Relaxed surfaces of GaSc2Te (I41/amd)

Miller indices refer to the conventional cell with roughly a = 4.0 Å, c = 44.6 Å. A slab's termination, or an adsorbate's site, needn't be the most stable one. Unless it was free, the lattice is the bulk crystal's, which may come from another functional.

A (001) slab (4 Ga, 8 Sc and 4 Te atoms), relaxed in r2SCAN:
16
Lattice="4.0246 0 0 0 4.0246 0 0 0 34.6272" pbc="T T F"
Te 0 3.018 7.357
Sc 2.012 1.006 8.177
Sc 0 3.018 10.366
Ga 2.012 1.006 10.895
Ga 2.012 3.018 12.582
Sc 0 1.006 13.065
Sc 2.012 3.018 15.349
Te 0 1.006 16.016
Te 2.012 3.018 18.611
Sc 0 1.006 19.278
Sc 2.012 3.018 21.563
Ga 0 1.006 22.045
Ga 2.012 1.006 23.732
Sc 0 3.018 24.261
Sc 2.012 1.006 26.451
Te 0 3.018 27.27

A (001) slab with O added as an adsorbate (8 Ga, 1 O, 16 Sc and 8 Te atoms), relaxed in r2SCAN with the first 26 atoms held:
33
Lattice="4.0246 4.0246 0 -4.0246 4.0246 0 0 0 34.6272" pbc="T T F"
Te 0 3.018 6.107
Te 0 7.043 6.107
Sc -2.012 5.031 6.927
Sc 2.012 5.031 6.927
Sc 0 3.018 9.116
Sc 0 7.043 9.116
Ga -2.012 5.031 9.645
Ga 2.012 5.031 9.645
Ga -2.012 3.018 11.332
Ga 2.012 3.018 11.332
Sc 0 1.006 11.815
Sc 0 5.031 11.815
Sc -2.012 3.018 14.099
Sc 2.012 3.018 14.099
Te 0 1.006 14.766
Te 0 5.031 14.766
Te -2.012 3.018 17.361
Te 2.012 3.018 17.361
Sc 0 1.006 18.028
Sc 0 5.031 18.028
Sc -2.012 3.018 20.313
Sc 2.012 3.018 20.313
Ga 0 1.006 20.795
Ga 0 5.031 20.795
Ga -2.012 5.031 22.482
Ga 2.012 5.031 22.482
Sc -0.039 3.018 22.969
Sc 0.038 7.043 22.969
Te 0.338 3.018 25.812
Te -0.354 7.043 25.81
Sc -2.021 4.514 26.528
Sc 2.004 5.547 26.528
O -2.021 3.018 27.72

A (001) slab with O added as an adsorbate (8 Ga, 1 O, 16 Sc and 8 Te atoms), relaxed in r2SCAN with the first 26 atoms held:
33
Lattice="4.0246 4.0246 0 -4.0246 4.0246 0 0 0 34.6272" pbc="T T F"
Te 0 3.018 6.107
Te 0 7.043 6.107
Sc -2.012 5.031 6.927
Sc 2.012 5.031 6.927
Sc 0 3.018 9.116
Sc 0 7.043 9.116
Ga -2.012 5.031 9.645
Ga 2.012 5.031 9.645
Ga -2.012 3.018 11.332
Ga 2.012 3.018 11.332
Sc 0 1.006 11.815
Sc 0 5.031 11.815
Sc -2.012 3.018 14.099
Sc 2.012 3.018 14.099
Te 0 1.006 14.766
Te 0 5.031 14.766
Te -2.012 3.018 17.361
Te 2.012 3.018 17.361
Sc 0 1.006 18.028
Sc 0 5.031 18.028
Sc -2.012 3.018 20.313
Sc 2.012 3.018 20.313
Ga 0 1.006 20.795
Ga 0 5.031 20.795
Ga -2.012 5.031 22.482
Ga 2.012 5.031 22.482
Sc 0 3.019 22.987
Sc 0 7.043 22.987
Sc 2.013 5.035 25.305
Te 0.004 3.022 25.887
Te 0.006 7.051 25.887
Sc -2.003 5.039 26.855
O -1.95 5.069 28.516

A (001) slab (8 Ga, 16 Sc and 8 Te atoms), relaxed in r2SCAN with the first 26 atoms held:
32
Lattice="4.0246 4.0246 0 -4.0246 4.0246 0 0 0 34.6272" pbc="T T F"
Te 0 3.018 6.107
Te 0 7.043 6.107
Sc -2.012 5.031 6.927
Sc 2.012 5.031 6.927
Sc 0 3.018 9.116
Sc 0 7.043 9.116
Ga -2.012 5.031 9.645
Ga 2.012 5.031 9.645
Ga -2.012 3.018 11.332
Ga 2.012 3.018 11.332
Sc 0 1.006 11.815
Sc 0 5.031 11.815
Sc -2.012 3.018 14.099
Sc 2.012 3.018 14.099
Te 0 1.006 14.766
Te 0 5.031 14.766
Te -2.012 3.018 17.361
Te 2.012 3.018 17.361
Sc 0 1.006 18.028
Sc 0 5.031 18.028
Sc -2.012 3.018 20.313
Sc 2.012 3.018 20.313
Ga 0 1.006 20.795
Ga 0 5.031 20.795
Ga -2.012 5.031 22.482
Ga 2.012 5.031 22.482
Sc 0 3.018 23.008
Sc 0 7.043 23.008
Sc -2.013 5.03 25.198
Sc 2.012 5.031 25.198
Te 0 3.018 26.018
Te -0.001 7.043 26.018
